Relaxed surfaces of HgSr5Si6Cu12Se24 (C2)

Miller indices refer to the conventional cell with roughly a = 10.7 Å, b = 19.4 Å, c = 11.1 Å, beta = 93.4°. A slab's termination, or an adsorbate's site, needn't be the most stable one. Unless it was free, the lattice is the bulk crystal's, which may come from another functional.

A (111) slab (24 Cu, 2 Hg, 48 Se, 12 Si and 10 Sr atoms), relaxed in r2SCAN with the first 38 atoms held:
96
Lattice="11.0159 0 0 5.2199 14.6793 0 0 0 29.6668" pbc="T T F"
Se 8.946 2.788 12.394
Se 6.09 5.318 12.516
Se 11.504 10.116 12.527
Se 8.792 12.628 12.463
Cu 2.967 1.233 12.556
Cu 5.479 7.786 12.58
Se 12.084 14.164 13.302
Se 15.795 14.169 13.433
Se 9.415 6.789 13.481
Se 13.024 6.798 13.638
Cu 4.124 5.814 13.687
Cu 7.127 13.834 13.785
Si 9.963 13.687 14.098
Si 7.285 6.283 14.207
Sr 8.691 9.961 14.18
Se 3.543 0.824 14.788
Se 14.407 10.638 14.774
Se 11.775 3.344 14.912
Se 6.185 8.149 14.893
Cu 13.754 13.876 14.918
Cu 11.054 5.984 14.988
Hg 8.326 1.823 15.118
Se 6.707 12.235 15.714
Se 4.055 4.88 15.917
Se 10.365 12.28 15.881
Cu 9.745 3.872 15.997
Se 7.653 4.921 16.042
Cu 12.654 11.689 16.015
Si 4.626 11.583 16.437
Sr 0.743 0.602 16.552
Si 1.973 4.34 16.622
Sr 3.353 7.942 16.552
Se 14.436 13.439 17.137
Se 9.056 8.676 17.161
Cu 8.4 11.648 17.212
Se 6.382 1.328 17.29
Cu 5.758 3.938 17.259
Se 11.774 6.155 17.262
Hg 13.679 7.605 7.739
Se 3.257 2.07 7.845
Se 5.924 9.342 7.927
Se 6.554 3.829 8.655
Se 10.356 4.049 8.842
Se 9.173 11.12 8.753
Cu 1.266 2.793 8.892
Cu 3.81 9.848 8.875
Se 12.929 11.188 8.863
Cu 12.342 5.34 9.066
Cu 14.849 12.442 9.164
Si 4.536 3.1 9.42
Si 7.132 10.456 9.501
Sr 5.809 6.725 9.607
Sr 8.47 14.094 9.613
Se 8.911 0.053 10.029
Cu 8.385 3.235 10.08
Se 5.948 12.33 10.149
Se 11.481 7.398 10.206
Cu 10.946 10.522 10.214
Se 3.343 4.917 10.251
Se 1.247 1.587 11.023
Se 4.918 1.616 11.142
Se 3.833 8.895 11.252
Se 7.435 9 11.304
Cu 9.698 8.393 11.44
Cu 7.218 1.171 11.481
Si 10.167 0.934 11.702
Sr 11.431 4.627 11.873
Si 12.743 8.271 11.886
Sr 13.99 11.945 11.912
Se 5.11 10.126 18.132
Se 12.411 10.269 18.187
Se 2.314 2.761 18.268
Se 9.663 2.918 18.401
Cu 4.465 1.85 18.491
Cu 7.401 9.652 18.704
Sr 8.738 6.11 18.802
Sr 11.423 13.272 18.762
Si 10.284 9.55 18.902
Si 7.586 2.125 19.093
Se 9.058 11.398 19.525
Cu 15.056 14.637 19.456
Se 3.515 6.524 19.576
Cu 14.307 9.833 19.591
Se 6.182 13.794 19.585
Cu 11.458 2.058 19.68
Se 6.414 4.014 19.683
Cu 12.817 7.966 20.516
Se 7.905 0.527 20.645
Se 10.497 8.05 20.574
Si 4.685 8.151 20.616
Se 6.875 8.186 20.62
Se 4.256 0.713 20.663
Si 2.034 0.641 20.77
Sr 3.571 3.774 20.918
Se 3.319 9.303 21.94
Se 1.032 2.135 22.053
